Relaxed structures: In0.4375Al0.5625As/In0.4375Al0.5625P on In0.1875Al0.8125As(001)

Each layer is strained to the substrate's lattice, and an alloy is one quasirandom cell.

Bulk In0.4375Al0.5625As, strained in its (001) plane (9 Al, 16 As and 7 In atoms), relaxed in r2SCAN+rVV10:
32
Lattice="8.1232 0 0 0 8.1232 0 0 0 11.8874" pbc="T T T"
Al 4.093 4.09 0.795
In 8.086 4.099 0.799
Al 4.096 8.089 0.802
In 8.089 8.085 0.799
As 2.135 4.172 2.233
As 5.978 4.062 2.344
As 2.127 8.015 2.255
As 5.993 8.122 2.366
In 2.08 2.044 3.742
Al 6.047 2.044 3.745
Al 2.076 6.079 3.737
Al 6.048 6.078 3.741
As 0 5.995 5.066
As 8.018 2.128 5.176
As 4.063 6.092 5.198
As 4.176 2.029 5.309
Al 4.089 4.092 6.637
Al 8.088 4.096 6.627
Al 4.094 8.091 6.638
In 8.085 8.09 6.634
As 2.035 4.064 7.965
As 2.137 0.002 8.058
As 6.078 4.174 8.08
As 5.976 8.017 8.173
In 2.095 2.056 9.632
In 6.035 2.054 9.63
In 2.091 6.07 9.633
Al 6.041 6.073 9.633
As 8.022 6.091 11.027
As 0.004 2.032 11.142
As 4.178 6.08 11.235
As 4.066 2.036 11.35

Bulk In0.4375Al0.5625P, strained in its (001) plane (9 Al, 7 In and 16 P atoms), relaxed in r2SCAN+rVV10:
32
Lattice="8.1232 0 0 0 8.1232 0 0 0 11.0558" pbc="T T T"
Al 4.093 4.09 0.745
In 8.085 4.098 0.745
In 8.088 8.086 0.747
Al 4.095 8.089 0.756
P 2.137 4.173 2.075
P 2.128 8.013 2.101
P 5.977 4.062 2.189
P 5.992 8.122 2.214
In 2.083 2.046 3.482
Al 6.045 2.046 3.491
Al 2.079 6.077 3.474
Al 6.045 6.076 3.482
P -0.001 5.993 4.699
P 8.016 2.129 4.81
P 4.062 6.091 4.836
P 4.176 2.03 4.949
Al 4.089 4.093 6.171
Al 8.089 4.096 6.153
Al 4.093 8.091 6.173
In 8.085 8.089 6.162
P 2.036 4.063 7.394
P 2.138 0.002 7.482
P 6.079 4.175 7.508
P 5.977 8.016 7.598
In 2.091 2.053 8.956
In 6.038 2.052 8.956
In 2.089 6.072 8.954
Al 6.045 6.076 8.956
P 8.02 6.092 10.249
P 0.004 2.031 10.365
P 4.179 6.08 10.454
P 4.065 2.037 10.569

A superlattice of the two layers (28 Al, 24 As, 20 In and 24 P atoms), relaxed in r2SCAN:
96
Lattice="8.1232 0 0 0 8.1232 0 0 0 34.4147" pbc="T T T"
In 8.085 4.095 0.731
In 8.086 8.09 0.744
Al 4.094 4.088 0.752
Al 4.096 8.095 0.789
As 2.129 4.151 2.183
As 2.116 8.033 2.22
As 5.985 4.075 2.297
As 6.003 8.111 2.334
In 2.075 2.046 3.722
Al 6.05 2.048 3.7
Al 2.073 6.075 3.683
Al 6.053 6.076 3.712
As 0.006 5.994 5.033
As 8.011 2.128 5.149
As 4.057 6.091 5.158
As 4.182 2.029 5.275
Al 4.088 4.093 6.606
Al 8.089 4.097 6.597
Al 4.092 8.089 6.608
In 8.085 8.088 6.609
As 2.035 4.065 7.937
As 2.138 0.001 8.036
As 6.079 4.176 8.05
As 5.975 8.015 8.15
In 2.092 2.061 9.611
In 6.04 2.058 9.607
In 2.089 6.067 9.616
Al 6.046 6.07 9.612
As 8.019 6.085 11.02
As 0.004 2.037 11.134
As 4.181 6.069 11.211
As 4.067 2.046 11.324
Al 4.095 8.09 12.644
Al 4.095 4.09 12.678
In 8.083 4.097 12.699
In 8.085 8.086 12.679
As 2.143 4.178 14.13
As 2.148 8.006 14.107
As 5.967 0.004 14.224
As 5.969 4.055 14.249
In 2.11 2.024 15.606
Al 6.013 2.022 15.644
Al 2.11 6.1 15.628
Al 6.024 6.099 15.615
As 8.119 6.099 16.876
As 8.034 2.025 16.991
As 4.082 6.104 17.133
As 4.154 2.018 17.245
In 8.089 4.1 18.55
Al 4.089 4.093 18.571
Al 4.091 8.09 18.616
In 8.09 8.085 18.559
P 2.133 4.158 19.904
P 2.117 8.027 19.946
P 5.981 4.076 20.01
P 6.002 8.11 20.052
In 2.078 2.048 21.338
Al 6.047 2.05 21.319
Al 2.076 6.073 21.303
Al 6.049 6.074 21.329
P 0.003 5.991 22.543
P 8.008 2.13 22.655
P 4.059 6.091 22.675
P 4.183 2.031 22.789
Al 4.09 4.093 24.017
Al 8.088 4.096 23.999
Al 4.093 8.091 24.021
In 8.084 8.089 24.012
P 2.035 4.062 25.241
P 2.137 0.003 25.336
P 6.08 4.176 25.357
P 5.976 8.015 25.453
In 2.087 2.058 26.813
In 6.042 2.056 26.814
In 2.086 6.069 26.811
Al 6.049 6.072 26.813
P 8.019 6.087 28.12
P 0.004 2.036 28.238
P 4.18 6.07 28.307
P 4.064 2.047 28.423
Al 4.094 8.089 29.648
Al 4.094 4.091 29.679
In 8.084 4.098 29.693
In 8.086 8.086 29.676
P 2.145 4.179 31.026
P 2.149 8.004 31.005
P 5.967 0.002 31.12
P 5.969 4.058 31.142
In 2.104 2.024 32.4
Al 6.02 2.024 32.435
Al 2.104 6.099 32.42
Al 6.029 6.098 32.41
P 8.117 6.1 33.578
P 8.028 2.023 33.685
P 4.082 6.102 33.827
P 4.16 2.02 33.932
